Relaxed structures from a DFT study of an O vacancy near the interface of orthorhombic Hf0.5Zr0.5O2(100) on amorphous SiO2

They can include metastable forms and reference structures, such as a clean host or a free molecule. Learned potentials proposed many of the starting structures, and made any amorphous part.

A periodic cell (Hf25O173Si37Zr25, charge -1, net moment 1 μB), relaxed in HSE06:
260
Lattice="11.3069 0 0 0.0483 11.343 0 0 0 25.8547" pbc="T T T"
O 2.969 5.918 0.021
O 9.774 7.893 0.148
O 6.763 1.026 0.239
O 5.028 7.584 0.164
O 7.345 8.825 0.228
O 11.28 10.074 0.195
O 9.35 1.843 0.273
O 4.945 4.117 0.348
O 0.468 6.72 0.292
O 2.518 10.814 0.375
Zr 9.154 4.119 0.928
Hf 1.212 4.889 0.894
Hf 3.634 9.151 0.909
Zr 2.442 1.607 1.102
Zr 4.613 5.776 1.301
Hf 10.435 0.504 1.425
Hf 5.929 2.787 1.35
Hf 8.178 7.331 1.429
Zr 11.318 8.382 1.429
Zr 6.76 10.626 1.38
O 4.299 1.64 1.836
O 6.57 6.159 1.79
O 8.754 10.779 1.793
O 10.984 3.784 1.857
O 1.954 8.656 1.94
O 7.638 3.333 2.44
O 5.041 10.136 2.376
O 0.855 1.015 2.462
O 2.021 3.267 2.502
O 8.991 5.525 2.503
O 2.898 5.56 2.487
O 4.198 7.778 2.603
O 9.708 7.98 2.656
O 6.47 0.972 2.8
O 10.987 10.186 2.769
O 5.175 4.202 2.919
O 0.57 6.635 2.929
O 7.319 8.95 2.854
O 9.772 1.668 3.079
Zr 0.192 2.853 3.613
Zr 7.073 5.211 3.612
Zr 2.412 7.403 3.61
Zr 4.519 0.564 3.672
Zr 9.206 9.758 3.736
Hf 7.918 1.862 4.021
Hf 3.377 4.122 3.969
Hf 10.192 6.379 4.041
Hf 5.607 8.607 3.953
Hf 1.254 10.945 3.981
O 3.565 2.117 4.527
O 10.387 4.316 4.53
O 5.786 6.598 4.508
O 1.337 8.913 4.552
O 8.13 11.184 4.602
O 0.528 1.3 5.026
O 2.748 5.859 5.048
O 5.075 10.366 5.01
O 7.298 3.606 5.081
O 9.55 8.16 5.103
O 1.656 3.596 5.247
O 8.486 5.854 5.279
O 3.91 8.132 5.253
O 10.711 10.419 5.308
O 6.209 1.341 5.397
O 6.981 8.869 5.634
O 2.576 11.19 5.641
O 9.217 2.093 5.734
O 4.675 4.326 5.704
O 0.19 6.609 5.703
Zr 4.577 6.374 6.247
Zr 2.32 1.871 6.278
Zr 9.098 4.116 6.298
Zr 0.069 8.682 6.268
Zr 6.856 10.93 6.29
Hf 10.357 0.676 6.61
Hf 5.853 2.953 6.648
Hf 1.337 5.19 6.628
Hf 8.109 7.479 6.601
Hf 3.644 9.729 6.598
O 6.413 6.303 7.13
O 4.129 1.832 7.22
O 10.937 4.057 7.191
O 1.91 8.663 7.159
O 8.664 10.913 7.217
O 0.821 1.182 7.575
O 5.388 10.293 7.644
O 7.619 3.49 7.732
O 3.109 5.728 7.655
O 9.884 8.015 7.661
O 11.022 10.27 7.844
O 1.979 3.452 7.946
O 8.759 5.749 7.867
O 4.26 8.043 7.87
O 6.513 1.217 8.013
O 0.745 6.341 8.332
O 7.507 8.648 8.319
O 3.061 10.902 8.35
O 9.769 1.824 8.428
O 5.236 4.047 8.419
Zr 0.174 2.938 8.942
Zr 6.933 5.28 8.912
Zr 2.491 7.48 8.861
Zr 9.223 9.791 8.888
Zr 4.735 0.7 8.951
Hf 1.221 10.87 9.136
Hf 10.204 6.475 9.179
Hf 3.419 4.091 9.338
Hf 5.691 8.764 9.282
Hf 7.925 1.984 9.352
O 5.705 6.679 9.698
O 1.218 8.821 9.666
O 10.322 4.412 9.842
O 3.548 2.032 10.011
O 8.317 11.339 10.008
O 0.663 1.269 10.082
O 2.736 5.879 10.244
O 9.597 8.212 10.242
O 5.17 10.527 10.237
O 7.302 3.762 10.414
O 8.413 6.028 10.413
O 10.719 10.435 10.37
O 6.2 1.511 10.648
O 1.605 3.596 10.635
O 3.889 8.26 10.559
O 7.018 9.015 10.948
O 11.32 6.613 11.011
O 4.663 4.365 11.051
O 2.274 10.896 11.114
O 9.157 2.27 11.154
Zr 4.457 6.459 11.442
Zr 0.125 8.721 11.44
Zr 2.172 1.601 11.503
Zr 9.041 4.332 11.492
Hf 9.949 0.457 11.666
Zr 6.731 11.02 11.681
Hf 1.223 5.314 11.845
Hf 8.227 7.613 11.834
Hf 5.899 3.098 12.102
O 6.384 6.427 12.16
O 1.806 8.301 12.303
Hf 3.341 9.553 12.305
O 10.858 4.041 12.527
O 0.258 1.529 12.58
O 8.435 11.177 12.619
O 2.995 5.866 12.823
O 9.892 8.228 12.882
O 10.947 10.383 12.948
O 3.443 1.033 12.975
O 8.777 5.857 12.996
O 6.059 1.319 13.143
O 5.154 10.441 13.073
O 7.444 3.861 13.228
O 4.616 7.784 13.188
O 1.881 3.31 13.281
Si 0.269 2.904 13.403
O 7.286 8.336 13.534
O 4.518 3.46 13.573
Si 6.107 7.287 13.571
Si 4.769 0.548 13.776
O 0.796 5.893 13.774
Si 10.334 9.32 14.017
Si 7.81 5.201 14.14
O 2.714 9.902 14.188
Si 2.272 6.165 14.315
Si 3.154 3.545 14.384
O 6.494 6.075 14.62
O 0.306 8.775 14.823
O 11.022 2.678 14.855
O 9.203 9.609 15.136
O 2.888 4.928 15.166
O 2.524 7.478 15.197
Si 1.877 8.97 15.182
O 4.732 0.68 15.407
O 2.858 2.394 15.489
O 8.691 5 15.479
O 0.356 0.298 15.989
Si 11.058 1.773 16.188
Si 4.084 1.832 16.373
O 9.532 7.35 16.465
O 9.512 1.582 16.609
O 5.069 3.122 16.557
Si 9.227 8.939 16.622
Si 9.409 5.763 16.724
O 1.788 9.574 16.707
O 10.804 5.011 17.064
Si 0.545 10.505 17.161
O 0.549 2.641 17.292
O 7.493 3.011 17.392
O 7.8 9.131 17.415
O 10.454 9.684 17.393
Si 6.03 3.528 17.787
O 3.646 1.387 17.877
Si 8.727 2.136 17.9
Si 11.098 3.805 18.119
O 8.615 5.532 18.093
O 6.079 5.108 18.159
O 0.768 0.008 18.521
O 8.181 0.887 18.743
O 9.761 3.083 18.719
Si 7.099 8.875 18.878
Si 7.327 5.765 18.998
O 5.535 2.69 19.074
O 5.488 9.026 19.152
O 0.69 4.298 19.337
O 7.325 7.338 19.27
Si 4.22 1.797 19.357
O 1.391 6.823 19.691
O 0.663 9.298 19.941
O 7.814 9.894 19.904
Si 0.353 10.865 19.995
Si 8.544 11.322 20.036
O 4.641 0.462 20.135
O 10.104 11.096 20.202
O 3.285 2.599 20.422
O 7.452 4.998 20.403
Si 1.182 5.381 20.398
O 3.153 8.659 20.448
Si 1.613 8.176 20.55
Si 4.759 8.745 20.596
O 2.604 4.991 21.018
O 1.038 0.283 21.195
O 8.007 0.78 21.321
O 5.075 4.284 21.272
O 5.313 7.401 21.306
Si 3.566 3.81 21.499
O 0.142 5.542 21.631
Si 4.692 0.094 21.718
Si 6.599 4.54 21.695
O 5.152 9.888 21.675
O 1.047 7.946 22.052
O 7.265 3.183 22.233
O 3.285 0.255 22.437
O 5.735 1.033 22.511
Si 7.246 1.594 22.454
Si 1.712 0.488 22.639
O 6.574 5.709 22.813
Si 0.451 6.627 22.809
Si 5.558 6.971 22.853
O 3.38 3.52 23.079
O 1.428 1.968 23.216
O 4.154 6.629 23.542
O 1.665 6.169 23.748
O 10.444 6.796 23.717
O 6.26 8.164 23.713
O 1.231 10.758 23.738
O 8.053 1.33 23.827
Si 2.525 2.704 24.206
Si 2.893 6.861 24.552
O 3.334 1.642 25.078
O 2.741 8.382 25.06
Si 5.99 8.623 25.223
Si 7.942 1.846 25.333
Si 10.249 6.413 25.306
Si 1.149 10.93 25.336
O 1.85 3.501 25.485
O 10.711 4.774 25.51
O 5.29 10.038 25.609
O 7.471 3.358 25.654
O 0.599 1.063 25.809
O 8.663 5.874 25.789

A periodic cell (Hf50O347Si74Zr50, charge +2), relaxed in HSE06:
521
Lattice="11.3553 11.343 0 -11.2586 11.343 0 0 0 25.8547" pbc="T T T"
O -1.544 19.306 0.02
O 2.956 5.959 0.111
O -1.541 7.947 0.106
O 0.695 12.457 0.05
O 2.94 17.323 0.134
O -0.043 21.566 0.076
O -6.323 7.633 0.227
O 5.05 7.586 0.155
O -4.011 8.843 0.21
O 7.337 8.864 0.219
O 0.04 10.121 0.249
O -4.5 12.4 0.179
O 0.459 6.778 0.276
O 6.812 12.364 0.252
O -1.904 13.16 0.315
O 9.375 13.25 0.293
O 0.419 18.114 0.319
O -8.845 10.901 0.372
O 2.596 10.89 0.429
O 4.916 15.445 0.439
O -6.294 15.477 0.383
Hf 1.15 4.934 0.888
Hf 3.624 9.139 0.865
Zr -2.185 4.142 0.953
Hf -7.738 9.259 1.011
Zr -8.832 13.13 0.961
Zr 2.51 13.164 0.986
Zr -2.117 15.453 0.968
Hf 1.17 16.308 0.961
Zr 0.027 19.908 1.236
Zr 4.672 5.804 1.319
Zr -4.495 10.671 1.272
Zr 4.683 17.176 1.294
Hf -3.104 7.38 1.37
Zr 0.048 8.413 1.412
Zr 6.775 10.632 1.367
Hf 10.508 11.931 1.421
Hf -5.314 14.112 1.351
Hf 5.969 14.123 1.379
Hf -3.031 18.735 1.374
Hf -0.785 11.851 1.486
O -2.55 10.756 1.757
O 8.762 10.794 1.773
O -7.003 12.986 1.79
O -0.374 3.818 1.876
O -4.722 6.17 1.853
O 4.298 12.934 1.908
O -0.327 15.043 1.868
O -4.652 17.571 1.887
O 1.913 19.824 1.88
O 1.967 8.771 2.027
O 0.912 1.099 2.45
O 2.02 3.401 2.427
O -6.031 10.11 2.396
O -3.569 14.675 2.448
O 7.738 14.687 2.441
O 5.041 10.266 2.475
O 2.054 14.708 2.473
O -2.428 5.607 2.585
O 3.105 5.613 2.614
O -7.16 7.901 2.642
O -1.525 7.92 2.614
O 4.219 7.878 2.574
O 1.109 12.259 2.584
O 3.199 16.917 2.623
O -2.364 16.952 2.593
O -1.434 19.306 2.574
O -0.25 21.579 2.702
O 7.36 8.874 2.849
O -0.403 10.17 2.799
O -4.782 12.375 2.753
O 6.593 12.392 2.786
O 0.657 6.522 2.88
O -3.896 8.722 2.906
O 0.725 17.559 2.925
O 5.336 15.393 3.021
O -5.99 15.474 2.962
O -1.487 1.675 3.087
O -8.307 10.81 3.053
O -1.415 12.95 3.123
Zr 0.268 2.863 3.611
Zr 2.462 7.389 3.622
Zr -6.67 11.879 3.622
Zr 0.295 14.192 3.639
Zr 2.453 18.687 3.611
Zr -4.258 5.132 3.658
Zr 9.254 9.743 3.731
Zr -4.197 16.482 3.66
Zr -2.183 9.654 3.757
Zr 4.872 12.022 3.787
Hf 3.421 4.112 4.007
Hf -1.036 6.334 4.039
Hf -5.701 8.617 3.96
Hf 5.622 8.629 3.957
Hf -10.057 10.902 3.99
Hf -3.309 13.173 4.03
Hf 8.079 13.211 4.034
Hf 3.472 15.446 4.023
Hf -0.966 17.665 4.028
Hf 0.986 10.877 4.159
O -0.929 4.288 4.521
O -5.477 6.566 4.466
O 5.849 6.593 4.469
O -7.733 13.382 4.467
O 3.597 13.38 4.492
O -0.887 15.601 4.529
O 1.3 20.158 4.498
O 1.268 8.841 4.573
O -3.208 11.147 4.552
O 8.122 11.161 4.557
O 0.518 1.308 5.028
O -6.245 10.369 5.035
O 5.086 10.385 5.039
O -1.699 19.465 5.047
O 2.759 5.858 5.095
O -1.729 8.104 5.091
O 0.492 12.655 5.118
O -3.965 14.928 5.054
O 7.365 14.924 5.068
O 2.795 17.175 5.105
O 1.688 3.584 5.221
O -2.838 5.849 5.223
O 3.933 8.13 5.219
O 1.742 14.889 5.244
O -2.78 17.184 5.22
O -7.368 8.103 5.257
O -5.062 12.668 5.343
O 6.236 12.668 5.329
O -0.548 21.745 5.274
O -0.616 10.394 5.351
O 2.574 11.125 5.484
O -4.294 8.868 5.615
O 6.988 8.86 5.624
O 0.19 6.55 5.715
O -8.833 11.122 5.72
O 4.747 15.646 5.709
O -6.563 15.652 5.693
O 0.231 17.899 5.714
O -2.106 13.398 5.767
O 9.259 13.413 5.757
Zr -2.188 4.122 6.318
Zr 4.577 6.374 6.277
Zr 0.066 8.602 6.34
Zr -4.467 10.924 6.302
Zr 6.885 10.896 6.32
Zr -8.944 13.171 6.284
Zr 2.358 13.166 6.3
Zr -2.155 15.447 6.313
Zr 4.615 17.713 6.285
Zr 0.122 19.996 6.272
Hf -3.208 7.453 6.609
Hf -7.668 9.707 6.619
Hf 3.647 9.723 6.615
Hf 10.434 12.003 6.624
Hf -3.137 18.796 6.591
Hf 1.369 5.158 6.662
Hf -0.943 12.027 6.7
Hf -5.408 14.254 6.667
Hf 5.908 14.278 6.685
Hf 1.403 16.499 6.661
O -4.89 6.267 7.109
O 1.925 8.645 7.148
O -4.836 17.618 7.102
O 1.964 19.935 7.129
O -0.356 4.029 7.181
O -2.656 10.875 7.21
O 8.691 10.879 7.183
O -7.129 13.126 7.19
O 4.187 13.128 7.178
O -0.318 15.346 7.177
O 0.838 1.169 7.597
O 5.402 10.272 7.643
O 0.89 12.472 7.604
O -1.366 19.327 7.634
O 3.145 5.708 7.673
O -1.436 7.974 7.662
O -5.906 10.261 7.651
O -3.637 14.809 7.718
O 7.681 14.813 7.72
O 3.187 17.029 7.68
O -2.539 5.718 7.846
O 4.271 8.025 7.831
O -2.491 17.066 7.838
O -0.22 21.592 7.826
O 1.988 3.437 7.936
O -7.043 8.008 7.861
O -0.304 10.238 7.868
O 2.036 14.757 7.934
O -4.749 12.541 7.987
O 6.575 12.538 7.964
O 0.757 6.339 8.317
O -3.805 8.6 8.308
O 7.514 8.627 8.285
O 3.05 10.894 8.293
O 0.804 17.635 8.334
O -1.525 1.795 8.414
O -8.236 10.85 8.37
O -1.486 13.141 8.438
O -6.019 15.344 8.409
O 5.294 15.334 8.413
Zr -4.362 5.252 8.928
Zr 2.512 7.465 8.887
Zr -2.106 9.759 8.92
Zr 9.233 9.764 8.891
Zr -4.32 16.591 8.916
Zr 2.547 18.8 8.882
Zr 0.186 2.911 8.96
Zr -6.52 12.01 8.971
Zr 4.802 12.022 8.96
Zr 0.24 14.262 8.971
Hf -1.093 6.439 9.196
Hf -10.081 10.848 9.156
Hf 1.218 10.845 9.16
Hf -1.048 17.786 9.184
Hf -5.614 8.734 9.295
Hf 5.707 8.735 9.284
Hf 3.428 4.058 9.362
Hf -3.342 13.302 9.374
Hf 7.992 13.299 9.356
Hf 3.471 15.409 9.359
O 1.26 20.137 9.647
O -5.602 6.64 9.68
O 5.704 6.647 9.668
O 1.219 8.795 9.658
O -0.982 4.385 9.831
O -0.937 15.726 9.83
O -3.004 11.316 9.985
O 8.306 11.308 9.96
O -7.72 13.34 9.998
O 3.588 13.34 9.987
O 0.641 1.244 10.103
O 0.688 12.588 10.103
O 2.732 5.855 10.243
O -1.699 8.179 10.238
O -6.139 10.5 10.246
O 5.162 10.502 10.223
O 2.78 17.199 10.25
O -1.655 19.527 10.22
O -2.888 5.999 10.404
O -0.591 10.405 10.385
O -3.954 15.083 10.406
O 7.358 15.079 10.405
O -2.841 17.342 10.394
O -0.54 21.748 10.362
O -7.411 8.229 10.536
O 3.896 8.232 10.522
O 1.614 3.568 10.632
O -5.063 12.829 10.635
O 6.246 12.826 10.614
O 1.66 14.914 10.62
O -4.266 8.995 10.921
O 7.029 8.992 10.913
O 0.018 6.581 11.011
O -6.589 15.686 11.043
O 4.717 15.682 11.037
O 0.057 17.925 11.008
O -2.143 2.24 11.137
O -9.042 10.872 11.115
O 2.28 10.874 11.098
O -2.103 13.586 11.151
Zr 4.451 6.439 11.441
Zr 4.501 17.78 11.447
Zr 0.18 20.035 11.447
Zr -2.265 4.306 11.504
Zr 0.129 8.692 11.458
Zr -9.086 12.917 11.525
Zr 2.226 12.916 11.516
Zr -2.217 15.65 11.502
Zr -4.57 10.994 11.692
Zr 6.738 10.994 11.674
Hf -1.279 11.781 11.687
Hf 10.035 11.78 11.669
Hf -3.072 7.591 11.843
Hf -3.025 18.934 11.828
Hf 1.23 5.288 11.863
Hf 1.274 16.636 11.861
O -4.926 6.422 12.146
O 6.379 6.425 12.138
Hf -5.361 14.421 12.123
Hf 5.952 14.421 12.111
O 1.827 8.271 12.279
Hf -7.958 9.535 12.321
Hf 3.349 9.538 12.331
O 1.872 19.608 12.273
O -0.445 4.015 12.521
O -0.396 15.355 12.524
O 0.269 1.509 12.597
O -2.86 11.153 12.604
O 8.448 11.154 12.582
O 0.325 12.851 12.594
O 3.008 5.842 12.827
O 3.053 17.184 12.827
O -1.413 8.214 12.887
O -1.367 19.555 12.87
O -0.3 21.698 12.939
O -2.531 5.838 12.99
O -0.347 10.358 12.959
O -7.799 12.344 12.966
O 3.51 12.339 12.96
O -2.486 17.184 12.982
O -6.138 10.419 13.08
O 5.175 10.421 13.073
O -5.188 12.639 13.136
O 6.122 12.64 13.12
O -6.693 7.778 13.17
O 4.615 7.786 13.16
O -3.814 15.197 13.221
O 7.497 15.193 13.219
O 1.881 3.291 13.286
O 1.94 14.639 13.267
Si 0.268 2.887 13.421
Si 0.329 14.23 13.418
O -4.024 8.331 13.517
O 7.285 8.336 13.502
Si -5.203 7.28 13.564
Si 6.105 7.287 13.554
O -6.745 14.778 13.565
O 4.571 14.779 13.557
O 0.807 5.874 13.775
Si -6.475 11.87 13.786
Si 4.838 11.873 13.779
O 0.853 17.216 13.774
Si -0.968 9.3 14.036
Si -0.922 20.643 14.018
Si -3.498 5.191 14.148
Si -3.451 16.54 14.142
O -8.601 9.88 14.174
O 2.708 9.882 14.186
Si 2.283 6.144 14.325
Si 2.33 17.487 14.324
Si 3.156 3.521 14.397
Si 3.211 14.868 14.384
O -4.822 6.064 14.604
O -4.772 17.417 14.598
O 0.318 8.738 14.816
O 0.361 20.082 14.801
O -0.311 2.666 14.86
O -0.214 14.003 14.868
O 9.206 9.604 15.128
O 2.895 4.906 15.172
O 2.546 7.462 15.19
Si 1.881 8.945 15.195
O -2.095 9.604 15.15
O 2.946 16.248 15.167
O 2.587 18.805 15.19
Si 1.925 20.289 15.181
O -6.508 12.017 15.408
O 4.804 12.024 15.4
O -2.626 5.004 15.486
O -8.395 13.706 15.488
O 2.911 13.706 15.47
O -2.573 16.348 15.475
O -10.92 11.632 15.978
O 0.424 11.628 16.023
Si -0.275 1.758 16.198
Si -0.192 13.099 16.209
Si -7.158 13.169 16.378
Si 4.141 13.173 16.37
O -1.723 18.696 16.437
O -1.782 7.354 16.461
O -6.197 14.48 16.54
O 5.101 14.483 16.542
Si -2.08 8.941 16.647
O -1.744 12.911 16.602
O 9.535 12.907 16.619
Si -2.033 20.281 16.622
Si -1.909 5.771 16.735
O 1.796 9.546 16.713
Si -1.845 17.113 16.718
O 1.835 20.905 16.692
O -0.457 16.344 17.041
O -0.518 5.008 17.061
Si 0.594 21.839 17.147
Si 0.565 10.485 17.188
O 0.526 2.63 17.294
O 0.596 13.973 17.313
O -3.762 14.388 17.33
O -3.505 9.136 17.443
O 7.803 9.129 17.42
O -0.839 9.674 17.409
O 7.526 14.39 17.362
O -0.8 21.019 17.387
Si -5.218 14.903 17.755
Si 6.065 14.905 17.771
O -7.577 12.722 17.883
O 3.7 12.728 17.869
Si -2.553 13.493 17.869
Si 8.739 13.496 17.891
Si -0.231 3.801 18.116
O -2.701 5.562 18.108
Si -0.176 15.149 18.114
O -5.163 16.48 18.139
O -2.628 16.913 18.097
O 6.119 16.482 18.156
O -10.456 11.328 18.502
O 0.881 11.292 18.561
O -1.574 3.09 18.712
O -3.147 12.261 18.707
O 8.145 12.272 18.743
O -1.521 14.433 18.7
Si -4.227 8.896 18.903
Si 7.104 8.896 18.89
Si -3.994 5.791 19.009
Si -3.924 17.132 18.994
O -5.699 14.075 19.053
O 5.565 14.073 19.06
O -5.843 9.04 19.18
O 5.494 9.072 19.167
O 0.672 4.301 19.329
O -4.005 7.361 19.309
O 7.306 7.357 19.294
Si -6.997 13.166 19.35
Si 4.259 13.171 19.345
O 0.714 15.661 19.33
O 1.325 6.855 19.681
O 1.341 18.218 19.682
O -3.523 9.938 19.918
O 7.841 9.915 19.904
Si 0.323 10.878 20.024
Si -2.796 11.371 20.001
Si 8.519 11.369 20.022
O 0.612 20.684 20.033
Si 0.379 22.262 19.976
O 0.564 9.3 20.077
O -1.228 11.178 20.125
O 10.094 11.235 20.149
O 4.693 11.855 20.149
O -6.538 11.86 20.154
O -3.87 5.023 20.417
Si 1.166 5.399 20.367
O -8.219 8.701 20.417
O 3.116 8.703 20.385
O -7.953 13.975 20.395
O 3.301 13.978 20.393
O -3.786 16.356 20.398
Si 1.217 16.758 20.366
Si 1.593 8.188 20.56
Si -6.614 8.766 20.601
Si 4.719 8.789 20.582
Si 1.601 19.554 20.558
O 2.681 16.417 20.925
O 2.614 5.046 20.956
O -10.214 11.711 21.141
O 1.02 11.648 21.248
O -6.176 15.692 21.23
O -6.111 7.412 21.341
O 5.238 7.437 21.313
O 8.033 12.143 21.33
O -3.245 12.193 21.291
O 5.115 15.627 21.269
Si 3.577 3.869 21.435
Si 3.588 15.208 21.439
O 0.164 5.519 21.643
O -6.235 9.901 21.697
O 5.076 9.92 21.69
Si -6.549 11.472 21.728
Si 4.718 11.482 21.726
Si -4.656 15.92 21.68
Si 6.629 15.909 21.702
O 0.234 16.85 21.657
O 1.153 7.894 22.099
O 1.102 19.274 22.081
O -4.035 14.561 22.265
O 7.295 14.558 22.263
O -7.965 11.73 22.409
O 3.31 11.698 22.438
Si -3.998 12.968 22.448
O 5.773 12.391 22.544
Si 7.278 12.965 22.455
Si -9.542 11.933 22.57
O -5.48 12.345 22.568
Si 1.736 11.883 22.658
O -4.794 5.734 22.827
Si 0.485 6.594 22.814
Si 5.527 6.997 22.839
O -4.699 17.095 22.799
Si 0.502 17.953 22.816
Si -5.823 6.984 22.875
O 3.386 3.611 23.032
O 3.342 14.967 23.03
O 1.404 2.066 23.164
O 1.424 13.356 23.256
O 4.147 6.641 23.59
O 4.164 17.983 23.65
O -0.847 6.797 23.702
O -5.119 8.184 23.731
O 6.236 8.201 23.696
O -10.065 10.866 23.687
O -0.845 18.085 23.693
O 1.653 6.113 23.819
O 1.275 10.818 23.807
O -3.141 12.721 23.806
O 8.092 12.707 23.837
O 1.672 17.549 23.84
Si 2.519 2.791 24.123
Si 2.539 14.143 24.165
Si 2.881 6.838 24.585
Si 2.895 18.256 24.637
O -7.94 13.049 24.993
O 3.404 13.094 25.031
O 2.707 8.373 25.097
O 2.755 19.784 25.145
Si 5.986 8.64 25.203
Si -5.4 8.656 25.227
Si -1.06 6.454 25.282
Si -10.161 11.058 25.269
Si -3.276 13.207 25.31
Si 7.971 13.217 25.334
Si -1.038 17.769 25.282
Si 1.22 10.987 25.396
O 1.871 3.539 25.475
O -0.595 4.812 25.534
O 1.899 14.879 25.525
O 5.277 10.042 25.65
O -6.077 10.077 25.623
O -0.557 16.129 25.559
O -3.748 14.716 25.671
O 7.47 14.719 25.689
O 0.593 1.182 25.783
O -2.638 5.895 25.8
O -2.594 17.231 25.841
